Relaxed crystal structures

YBi4 (R-3m), relaxed in r2SCAN:
{"group": "R-3m", "cell": {"a": 4.326, "c": 31.158}, "sites": [["Y", "3a", 0, 0, 0], ["Bi", "6c", 0, 0, 0.3968], ["Bi", "6c", 0, 0, 0.1987]]}

Re2Pd3 (R-3m), relaxed in r2SCAN:
{"group": "R-3m", "cell": {"a": 2.731, "c": 33.997}, "sites": [["Pd", "3a", 0, 0, 0], ["Re", "6c", 0, 0, 0.4003], ["Pd", "6c", 0, 0, 0.2012]]}

V2Pd2N (R-3m), relaxed in r2SCAN:
{"group": "R-3m", "cell": {"a": 2.867, "c": 25.97}, "sites": [["N", "3a", 0, 0, 0], ["V", "6c", 0, 0, 0.3749], ["Pd", "6c", 0, 0, 0.2112]]}

W2Au2C (R-3m), relaxed in r2SCAN:
{"group": "R-3m", "cell": {"a": 2.978, "c": 27.996}, "sites": [["C", "3a", 0, 0, 0], ["W", "6c", 0, 0, 0.3781], ["Au", "6c", 0, 0, 0.1247]]}
